Relaxed crystal structures

Rb3CoS3 (C2/m), relaxed in r2SCAN:
{"group": "C2/m", "cell": {"a": 8.814, "b": 13.104, "c": 7.719, "beta": 102.65}, "sites": [["Co", "4i", 0.1708, 0, 0.1538], ["S", "4i", 0.0935, 0, 0.8434], ["S", "8j", 0.2895, 0.1388, 0.2709], ["Rb", "4g", 0, 0.247, 0], ["Rb", "4h", 0, 0.1725, 0.5], ["Rb", "4i", 0.6142, 0, 0.3438]]}
